Relaxed structures: Imm2 SrSi6N8(010) on R-3 SbI3(01-12)

3 cells of SrSi6N8(010) on 2 of SbI3(01-12), with [100] along [01-1-1]; the film is strained by +3.5% and +3.1% in the plane and −1.4% along its normal. The learned potential PET-MAD placed the film on the substrate, for up to three pairs of terminations. DFT then relaxed up to 6 Å on each side of the interface, with the rest of the substrate held and the rest of the film rigid, and the same atoms of each slab alone.

The interface (48 I, 96 N, 16 Sb, 72 Si and 12 Sr atoms), relaxed in r2SCAN+rVV10:
244
Lattice="0 8.1366 0 -14.8629 0 0 0 0 53.76" pbc="T T F"
I -12.297 1.268 7.382
I -4.866 1.268 7.382
I -13.664 5.223 7.461
I -6.232 5.223 7.461
Sb -14.694 7.597 8.403
Sb -7.263 7.597 8.403
I -8.691 2.467 9.213
I -1.26 2.467 9.213
I -9.856 6.396 9.247
I -2.425 6.396 9.247
Sb -10.973 1.032 10.033
Sb -3.541 1.032 10.033
I -12.355 3.516 11.017
I -4.923 3.516 11.017
I -13.69 7.474 11.004
I -6.258 7.474 11.004
I -9.944 0.529 12.899
I -2.512 0.529 12.899
I -8.668 4.684 12.868
I -1.237 4.684 12.868
Sb -11.147 3.129 13.783
Sb -3.716 3.129 13.783
I -12.423 5.783 14.639
I -4.992 5.783 14.639
I -13.587 1.659 14.718
I -6.156 1.659 14.718
Sb -7.431 4.312 15.574
Sb 0 4.312 15.574
I -9.911 2.758 16.489
I -2.479 2.758 16.489
I -8.635 6.912 16.459
I -1.203 6.912 16.459
I -12.384 8.077 18.336
I -4.952 8.077 18.336
I -13.66 3.923 18.367
I -6.228 3.923 18.367
Sb -7.431 6.523 19.251
Sb 0 6.523 19.251
I -8.707 1.04 20.107
I -1.276 1.04 20.107
I -9.871 5.052 20.187
I -2.44 5.052 20.187
Sb -11.147 7.706 21.042
Sb -3.716 7.706 21.042
I -12.351 2.169 21.927
I -4.919 2.169 21.927
I -13.626 6.151 21.958
I -6.195 6.151 21.958
I -8.877 3.432 23.833
I -10.092 7.288 23.789
I -2.64 7.272 23.81
I -1.458 3.578 24.072
Sb -11.117 1.966 24.63
Sb -4.166 1.57 24.735
I -6.624 0.353 25.079
I -12.502 4.43 25.6
I -14.006 0.822 25.704
I -5.016 4.277 25.84
Sb -0.165 3.31 26.683
I -9.77 0.751 27.228
I -9.148 5.529 27.348
Sb -7.323 3.011 27.358
I -4.138 7.629 27.84
I -14.53 6.25 27.939
N -7.035 1.587 29.07
N -6.902 4.208 29.134
N -1.893 1.429 29.347
N -14.385 3.015 29.295
N -2.012 4.322 29.265
N -11.882 1.576 29.394
N -4.47 2.797 29.357
N -11.884 4.532 29.44
N -9.433 3.019 29.479
Si -3.537 1.292 29.588
Si -8.663 1.487 29.601
Si -8.541 4.489 29.613
Si -3.572 4.215 29.736
Si -13.524 4.571 29.676
Si -13.454 1.624 29.786
Si -6.129 2.837 29.926
Si -1.235 2.911 29.856
Si -11.167 3.056 29.884
Sr -11.106 6.916 30.847
Sr -1.235 7.121 30.824
N -9.003 0.582 30.945
Sr -6.103 6.975 30.941
N -4.126 0.58 31.003
N -14.096 0.691 30.992
N -4.219 5.132 30.963
N -8.881 5.346 30.991
N -14.121 5.267 31.07
Si -11.167 2.942 32.222
Si -1.249 2.935 32.217
Si -6.211 2.897 32.272
Si -13.705 1.314 32.527
Si -8.743 1.29 32.475
Si -3.781 1.281 32.503
Si -3.802 4.532 32.508
Si -13.711 4.563 32.54
Si -8.712 4.562 32.495
N -9.45 2.932 32.735
N -11.976 1.491 32.85
N -7.02 1.457 32.846
N -2.062 1.483 32.844
N -14.426 2.932 32.803
N -4.519 2.904 32.777
N -7 4.345 32.863
N -11.977 4.38 32.859
N -2.085 4.367 32.851
N -14.451 0.288 33.73
N -9.495 0.292 33.708
N -4.542 0.289 33.737
N -9.489 5.552 33.721
N -4.545 5.562 33.712
N -14.448 5.545 33.785
N -11.962 6.996 33.83
N -7.007 6.985 33.834
N -2.059 6.995 33.833
Si -11.227 0.473 34.07
Si -6.268 0.458 34.083
Si -1.319 0.47 34.074
Si -11.224 5.383 34.077
Si -6.265 5.377 34.08
Si -1.322 5.382 34.076
Si -13.652 6.992 34.371
Si -8.698 6.992 34.371
Si -3.744 6.992 34.371
N -11.548 1.154 35.567
N -6.594 1.154 35.567
N -1.64 1.154 35.567
Sr -13.576 2.924 35.57
Sr -8.622 2.924 35.57
Sr -3.667 2.924 35.57
N -11.548 4.694 35.566
N -6.593 4.694 35.566
N -1.639 4.694 35.566
Si -13.655 6.994 36.76
Si -8.701 6.994 36.76
Si -3.746 6.994 36.76
Si -11.225 0.474 37.058
Si -6.271 0.474 37.058
Si -1.317 0.474 37.058
Si -11.224 5.372 37.058
Si -6.269 5.372 37.058
Si -1.315 5.372 37.058
N -11.967 6.991 37.304
N -7.013 6.991 37.304
N -2.058 6.991 37.304
N -14.443 0.299 37.399
N -9.489 0.299 37.399
N -4.535 0.299 37.399
N -14.441 5.551 37.395
N -9.487 5.551 37.395
N -4.532 5.551 37.395
N -11.964 1.481 38.303
N -7.009 1.481 38.303
N -2.055 1.481 38.303
N -11.964 4.367 38.303
N -7.01 4.367 38.303
N -2.056 4.367 38.303
N -14.437 2.925 38.4
N -9.483 2.925 38.4
N -4.528 2.925 38.4
Si -13.7 1.304 38.642
Si -8.745 1.304 38.642
Si -3.791 1.304 38.642
Si -13.7 4.547 38.642
Si -8.745 4.547 38.642
Si -3.791 4.547 38.642
Si -11.175 2.924 38.938
Si -6.221 2.924 38.938
Si -1.266 2.924 38.938
N -14.025 0.626 40.134
N -9.071 0.626 40.134
N -4.116 0.626 40.134
N -14.026 5.222 40.134
N -9.071 5.222 40.134
N -4.117 5.222 40.134
Sr -11.099 6.992 40.137
Sr -6.145 6.992 40.137
Sr -1.19 6.992 40.137
Si -11.178 2.925 41.328
Si -6.223 2.925 41.328
Si -1.269 2.925 41.328
Si -13.704 1.312 41.62
Si -8.749 1.312 41.62
Si -3.795 1.312 41.62
Si -13.705 4.536 41.62
Si -8.751 4.536 41.62
Si -3.796 4.536 41.62
N -14.444 2.923 41.874
N -9.49 2.923 41.874
N -4.535 2.923 41.874
N -11.974 1.492 41.967
N -7.019 1.492 41.967
N -2.065 1.492 41.967
N -11.975 4.36 41.966
N -7.021 4.36 41.966
N -2.067 4.36 41.966
N -14.448 0.3 42.852
N -9.494 0.3 42.852
N -4.539 0.3 42.852
N -14.449 5.548 42.852
N -9.495 5.548 42.852
N -4.541 5.548 42.852
N -11.942 6.993 42.943
N -6.988 6.993 42.943
N -2.033 6.993 42.943
Si -11.218 0.491 43.18
Si -6.264 0.491 43.18
Si -1.31 0.491 43.18
Si -11.219 5.359 43.179
Si -6.265 5.359 43.179
Si -1.311 5.359 43.179
Si -13.644 6.993 43.493
Si -8.69 6.993 43.493
Si -3.736 6.993 43.493
N -11.553 1.201 44.702
N -6.598 1.201 44.702
N -1.644 1.201 44.702
N -11.554 4.648 44.701
N -6.6 4.648 44.701
N -1.645 4.648 44.701
Sr -13.618 2.93 44.764
Sr -8.664 2.93 44.764
Sr -3.71 2.93 44.764
Si -10.918 0.258 45.904
Si -5.964 0.258 45.904
Si -1.01 0.258 45.904
Si -10.918 5.591 45.904
Si -5.964 5.591 45.904
Si -1.01 5.591 45.904
Si -13.574 6.993 45.903
Si -8.62 6.993 45.903
Si -3.666 6.993 45.903
N -11.844 6.992 46.3
N -6.89 6.992 46.3
N -1.935 6.992 46.3
N -14.307 0.346 46.361
N -9.352 0.346 46.361
N -4.398 0.346 46.361
N -14.305 5.5 46.358
N -9.351 5.5 46.358
N -4.396 5.5 46.358

The strained slab of Imm2 SrSi6N8(010) alone (96 N, 72 Si and 12 Sr atoms), relaxed in r2SCAN+rVV10:
180
Lattice="0 8.1366 0 -14.8629 0 0 0 0 30.24" pbc="T T F"
N -11.848 1.441 6.629
N -6.894 1.441 6.629
N -1.939 1.441 6.629
N -11.848 4.422 6.628
N -6.894 4.422 6.628
N -1.94 4.422 6.628
N -14.348 2.932 6.665
N -9.394 2.932 6.665
N -4.439 2.932 6.665
Si -13.422 1.528 7.054
Si -8.467 1.528 7.054
Si -3.513 1.528 7.054
Si -11.119 2.932 7.091
Si -6.165 2.932 7.091
Si -1.21 2.932 7.091
Si -13.422 4.336 7.054
Si -8.468 4.336 7.054
Si -3.513 4.336 7.054
Sr -11.187 7.002 8.162
Sr -6.233 7.002 8.162
Sr -1.278 7.002 8.162
N -14.06 0.586 8.264
N -9.106 0.586 8.264
N -4.151 0.586 8.264
N -14.06 5.278 8.263
N -9.106 5.278 8.263
N -4.151 5.278 8.263
Si -11.182 2.933 9.467
Si -6.228 2.933 9.467
Si -1.274 2.932 9.467
Si -13.722 1.296 9.781
Si -8.768 1.295 9.781
Si -3.814 1.296 9.781
Si -13.722 4.57 9.781
Si -8.768 4.57 9.781
Si -3.813 4.57 9.781
N -14.438 2.933 10.025
N -9.483 2.932 10.024
N -4.529 2.933 10.024
N -11.997 1.488 10.113
N -7.043 1.488 10.112
N -2.088 1.488 10.113
N -11.997 4.377 10.112
N -7.043 4.377 10.112
N -2.088 4.377 10.112
N -14.476 0.302 11.007
N -9.521 0.302 11.007
N -4.567 0.302 11.007
N -14.476 5.563 11.007
N -9.521 5.563 11.007
N -4.567 5.563 11.007
N -11.991 7.001 11.097
N -7.037 7.001 11.097
N -2.083 7.001 11.097
Si -11.254 0.48 11.344
Si -6.299 0.48 11.344
Si -1.345 0.48 11.344
Si -11.254 5.385 11.343
Si -6.299 5.385 11.343
Si -1.345 5.385 11.343
Si -13.679 7.001 11.64
Si -8.725 7.001 11.64
Si -3.77 7.001 11.64
N -11.575 1.162 12.836
N -6.621 1.162 12.836
N -1.666 1.162 12.836
Sr -13.603 2.932 12.839
Sr -8.649 2.932 12.839
Sr -3.694 2.932 12.839
N -11.575 4.702 12.836
N -6.62 4.702 12.836
N -1.666 4.702 12.836
Si -13.682 7.002 14.03
Si -8.727 7.002 14.03
Si -3.773 7.002 14.03
Si -11.252 0.483 14.327
Si -6.298 0.483 14.327
Si -1.343 0.483 14.327
Si -11.25 5.38 14.328
Si -6.296 5.38 14.328
Si -1.342 5.38 14.328
N -11.994 6.999 14.574
N -7.04 6.999 14.574
N -2.085 6.999 14.574
N -14.47 0.307 14.668
N -9.516 0.307 14.668
N -4.561 0.307 14.668
N -14.468 5.559 14.665
N -9.513 5.559 14.665
N -4.559 5.559 14.665
N -11.99 1.49 15.572
N -7.036 1.49 15.572
N -2.082 1.49 15.572
N -11.991 4.375 15.573
N -7.037 4.375 15.573
N -2.082 4.375 15.573
N -14.464 2.934 15.67
N -9.509 2.934 15.67
N -4.555 2.934 15.67
Si -13.726 1.312 15.912
Si -8.772 1.312 15.912
Si -3.818 1.312 15.912
Si -13.727 4.555 15.911
Si -8.772 4.555 15.911
Si -3.818 4.555 15.911
Si -11.202 2.932 16.208
Si -6.247 2.932 16.208
Si -1.293 2.932 16.208
N -14.052 0.634 17.403
N -9.097 0.634 17.403
N -4.143 0.634 17.403
N -14.052 5.231 17.404
N -9.098 5.231 17.404
N -4.144 5.231 17.404
Sr -11.126 7 17.407
Sr -6.171 7 17.407
Sr -1.217 7 17.407
Si -11.204 2.934 18.597
Si -6.25 2.934 18.597
Si -1.296 2.934 18.597
Si -13.73 1.321 18.889
Si -8.776 1.321 18.889
Si -3.822 1.321 18.889
Si -13.732 4.544 18.889
Si -8.778 4.544 18.889
Si -3.823 4.544 18.889
N -14.471 2.932 19.144
N -9.516 2.932 19.144
N -4.562 2.932 19.144
N -12 1.5 19.236
N -7.046 1.5 19.236
N -2.092 1.5 19.236
N -12.002 4.369 19.235
N -7.048 4.369 19.235
N -2.093 4.369 19.235
N -14.475 0.309 20.122
N -9.52 0.309 20.122
N -4.566 0.309 20.122
N -14.476 5.556 20.122
N -9.522 5.556 20.122
N -4.567 5.556 20.122
N -11.969 7.001 20.212
N -7.014 7.001 20.212
N -2.06 7.001 20.212
Si -11.245 0.499 20.449
Si -6.291 0.499 20.449
Si -1.336 0.499 20.449
Si -11.246 5.368 20.449
Si -6.292 5.368 20.449
Si -1.338 5.368 20.449
Si -13.671 7.002 20.762
Si -8.717 7.002 20.762
Si -3.762 7.002 20.762
N -11.58 1.209 21.972
N -6.625 1.209 21.972
N -1.671 1.209 21.972
Sr -13.645 2.938 22.034
Sr -8.691 2.938 22.034
Sr -3.736 2.938 22.034
N -11.581 4.656 21.971
N -6.626 4.656 21.971
N -1.672 4.656 21.971
Si -10.945 0.266 23.174
Si -5.991 0.266 23.174
Si -1.036 0.266 23.174
Si -10.945 5.599 23.174
Si -5.991 5.599 23.174
Si -1.036 5.599 23.174
Si -13.601 7.001 23.172
Si -8.647 7.001 23.172
Si -3.692 7.001 23.172
N -14.333 0.354 23.63
N -9.379 0.354 23.63
N -4.425 0.354 23.63
N -14.332 5.509 23.627
N -9.377 5.509 23.627
N -4.423 5.509 23.627
N -11.871 7.001 23.57
N -6.916 7.001 23.57
N -1.962 7.001 23.57
